Relaxed surfaces of TaN3HfMg (P63mc)

Miller indices refer to the conventional cell with roughly a = 3.1 Å, c = 15.3 Å. A slab's termination, or an adsorbate's site, needn't be the most stable one. Unless it was free, the lattice is the bulk crystal's, which may come from another functional.

A (10-10) slab (8 Hf, 8 Mg, 24 N and 8 Ta atoms), relaxed in r2SCAN:
48
Lattice="3.0955 0 0 0 15.6479 0 0 0 28.4038" pbc="T T F"
Ta 0 0.054 7.826
N 1.548 1.418 8.376
N 1.548 14.413 8.516
Hf 0 2.639 9.357
Mg 0 13.105 9.365
N 1.548 11.737 10.117
N 1.548 3.912 10.187
Ta 1.548 0.074 10.294
Hf 0 10.621 10.982
N 0 1.451 11.108
Mg 0 5.317 11.171
N 0 14.449 11.167
N 1.548 9.255 11.871
Hf 1.548 2.762 12.038
N 1.548 6.562 12.03
Mg 1.548 13.156 11.986
Ta 0 7.861 12.775
N 0 11.742 12.765
Ta 0 0.092 12.93
N 0 3.932 12.93
Hf 1.548 10.494 13.668
N 1.548 1.424 13.817
Mg 1.548 5.332 13.786
N 1.548 14.448 13.785
N 0 6.624 14.619
N 0 9.248 14.586
Mg 0 13.156 14.618
Hf 0 2.67 14.736
Ta 1.548 7.916 15.474
N 1.548 11.756 15.474
Ta 1.548 0.037 15.629
N 1.548 3.918 15.639
Mg 0 5.332 16.418
Hf 0 10.586 16.366
N 0 14.386 16.374
N 0 1.431 16.533
N 1.548 6.625 17.236
Mg 1.548 13.14 17.233
N 1.548 9.275 17.296
Hf 1.548 2.797 17.422
Ta 0 7.898 18.11
N 0 11.736 18.217
N 0 3.913 18.287
Mg 1.548 5.281 19.039
Hf 1.548 10.463 19.047
N 0 6.589 19.888
N 0 9.242 20.028
Ta 1.548 7.878 20.578

A (0001) slab (4 Hf, 4 Mg, 12 N and 4 Ta atoms), relaxed in r2SCAN with the first 10 atoms held:
24
Lattice="3.0955 0 0 0 5.3615 0 0 0 30.6479" pbc="T T F"
Hf 1.548 0.894 12.705
Hf 0 3.574 12.705
N 0 0 13.913
N 1.548 2.681 13.913
Mg 0 1.787 15.324
Mg 1.548 4.468 15.324
N 1.548 0.894 16.585
N 0 3.574 16.585
Ta 0 0 17.885
Ta 1.548 2.681 17.885
Mg 1.548 0.851 7.706
N 0 1.729 8.772
N 1.548 4.533 8.88
Ta 1.548 2.729 9.991
Ta 0 5.341 10.081
N 0 1.802 11.392
N 1.548 4.456 11.428
N 1.548 0.941 19.24
N 0 3.529 19.203
Hf 1.548 4.493 20.454
Hf 0 1.76 20.721
N 0 5.305 21.633
N 1.548 2.761 21.801
Mg 0 3.716 22.944

A (20-21) slab (16 Hf, 16 Mg, 48 N and 16 Ta atoms), relaxed in r2SCAN with the first 51 atoms held:
96
Lattice="3.0955 0 0 1.5477 31.4105 0 0 0 29.0226" pbc="T T F"
Mg 3.095 28.546 11.733
N 1.548 19.268 11.835
Hf 3.095 10.193 11.955
Hf 1.548 2.322 12.177
Ta 1.548 23.226 12.174
N 3.095 14.059 12.286
N 1.548 6.187 12.508
N 3.095 16.692 12.511
N 1.548 27.064 12.503
N 1.548 8.821 12.734
Mg 3.095 20.598 12.846
Ta 1.548 31.021 12.842
Mg 1.548 12.727 13.069
N 3.095 3.449 13.171
Hf 3.095 25.784 13.29
Ta 3.095 7.406 13.51
Hf 1.548 17.913 13.513
N 3.095 29.65 13.621
N 1.548 0.873 13.847
N 3.095 11.244 13.838
N 1.548 21.778 13.844
N 1.548 24.412 14.069
Mg 1.548 4.779 14.181
Ta 3.095 15.202 14.177
Mg 1.548 28.317 14.404
N 3.095 19.039 14.506
Hf 1.548 9.965 14.626
Hf 3.095 2.093 14.848
Ta 3.095 22.997 14.845
N 1.548 13.83 14.957
N 3.095 5.959 15.179
N 1.548 16.464 15.182
N 3.095 26.835 15.174
N 3.095 8.592 15.405
Mg 1.548 20.369 15.517
Ta 3.095 30.793 15.513
Mg 3.095 12.498 15.74
N 1.548 3.22 15.842
Hf 1.548 25.555 15.961
Ta 1.548 7.178 16.181
Hf 3.095 17.684 16.184
N 1.548 29.421 16.292
N 3.095 0.644 16.518
N 1.548 11.015 16.509
N 3.095 21.549 16.515
N 3.095 24.183 16.74
Ta 1.548 14.973 16.848
Mg 3.095 4.55 16.852
Mg 3.095 28.089 17.075
N 1.548 18.811 17.177
Hf 3.095 9.736 17.297
Ta 1.548 31.38 7.772
N 1.548 1.293 8.429
N 3.095 30.042 8.359
Ta 3.095 15.546 9.129
Mg 1.548 28.674 9.132
Hf 3.095 2.456 9.502
N 1.548 14.197 9.681
N 1.548 16.853 9.786
N 3.095 27.273 9.826
Ta 3.095 31.216 10.224
N 1.548 3.637 10.433
Mg 1.548 20.908 10.366
Mg 3.095 12.806 10.464
Hf 1.548 26.095 10.617
Hf 3.095 18.093 10.757
N 1.548 29.875 11.001
N 3.095 1.112 11.137
N 1.548 11.387 11.157
N 3.095 22.015 11.288
N 3.095 24.686 11.393
Mg 3.095 5.014 11.588
Ta 1.548 15.395 11.56
Hf 1.548 1.922 17.523
N 3.095 13.587 17.535
Ta 1.548 22.753 17.464
N 1.548 5.73 17.798
N 3.095 16.224 17.76
N 1.548 26.579 17.904
N 1.548 8.363 18.117
Mg 1.548 12.298 18.303
Mg 3.095 20.024 18.325
N 3.095 2.948 18.507
Hf 3.095 25.238 18.602
Ta 3.095 6.918 18.792
Hf 1.548 17.551 18.962
N 1.548 21.4 19.126
N 3.095 10.73 19.236
Mg 1.548 4.218 19.429
N 1.548 23.977 19.526
N 3.095 18.485 19.731
Ta 3.095 22.553 19.932
Hf 1.548 9.412 19.954
N 3.095 5.439 20.426
N 3.095 8.076 20.811
Ta 1.548 6.658 21.232

A (10-11) slab (8 Hf, 8 Mg, 24 N and 8 Ta atoms), relaxed in r2SCAN with the first 19 atoms held:
48
Lattice="3.0955 0 0 1.5477 15.8759 0 0 0 26.8902" pbc="T T F"
Ta 1.548 7.327 11.463
Mg 3.095 12.665 11.471
Mg 3.095 4.652 11.912
N 1.548 11.123 12.114
Hf 1.548 1.92 12.35
Hf 3.095 9.782 12.791
Ta 1.548 15.038 12.785
N 1.548 5.744 13.005
N 3.095 2.959 13.435
N 3.095 13.606 13.446
N 1.548 8.349 13.452
N 1.548 0.335 13.892
Ta 3.095 6.874 14.106
Mg 1.548 12.213 14.114
Mg 1.548 4.199 14.554
N 3.095 10.67 14.756
Hf 3.095 1.467 14.993
Hf 1.548 9.329 15.433
Ta 3.095 14.586 15.427
Ta 1.548 15.793 7.77
N 3.095 14.407 8.221
N 1.548 1.164 8.53
Mg 1.548 13.001 8.886
Mg 1.548 5.175 9.457
N 3.095 11.545 9.465
Hf 3.095 2.328 9.587
Hf 1.548 10.315 10.154
Ta 3.095 15.448 10.191
N 3.095 6.188 10.478
N 1.548 3.383 10.738
N 3.095 8.841 10.812
N 1.548 14.052 10.851
N 3.095 0.81 11.192
N 3.095 5.33 15.62
N 1.548 13.153 15.989
N 1.548 2.496 16.075
N 3.095 7.919 16.142
N 1.548 15.756 16.441
Mg 3.095 11.802 16.649
Ta 1.548 6.428 16.698
Mg 3.095 3.622 17.333
N 1.548 10.202 17.438
Hf 1.548 1.098 17.751
Hf 3.095 8.837 18.055
N 1.548 4.931 18.231
N 3.095 1.968 18.593
N 1.548 7.474 18.845
Ta 3.095 6.019 19.129

A (0001) slab (8 Hf, 8 Mg, 24 N and 8 Ta atoms), relaxed in r2SCAN with the first 20 atoms held:
48
Lattice="6.1909 0 0 -3.0955 5.3615 0 0 0 30.6479" pbc="T T F"
Hf 1.548 0.894 12.705
Hf 4.643 0.894 12.705
Hf 0 3.574 12.705
Hf 3.095 3.574 12.705
N 0 0 13.913
N 3.095 0 13.913
N -1.548 2.681 13.913
N 1.548 2.681 13.913
Mg 0 1.787 15.324
Mg 3.095 1.787 15.324
Mg -1.548 4.468 15.324
Mg 1.548 4.468 15.324
N 1.548 0.894 16.585
N 4.643 0.894 16.585
N 0 3.574 16.585
N 3.095 3.574 16.585
Ta 0 0 17.885
Ta 3.095 0 17.885
Ta -1.548 2.681 17.885
Ta 1.548 2.681 17.885
Mg 1.612 0.857 7.607
Mg 4.579 0.857 7.607
Mg 0 3.648 7.607
N 0 1.787 8.67
N 3.095 1.74 8.808
N -1.507 4.491 8.808
N 1.507 4.491 8.808
Ta 1.572 2.695 10.024
Ta 4.619 2.695 10.024
Ta 3.095 5.334 10.024
Ta 3.095 0 10.104
N 0 1.787 11.372
N 3.095 1.801 11.406
N -1.56 4.461 11.406
N 1.56 4.461 11.406
N 1.508 0.917 19.226
N 4.683 0.917 19.226
N 0 3.528 19.226
N 3.095 3.574 19.18
Hf 3.095 1.753 20.583
Hf -1.518 4.485 20.583
Hf 1.518 4.485 20.583
Hf 0 1.787 20.926
N 3.095 0 21.567
N 1.615 2.72 21.744
N 4.576 2.72 21.744
N 3.095 5.284 21.744
Mg 3.095 3.574 22.828
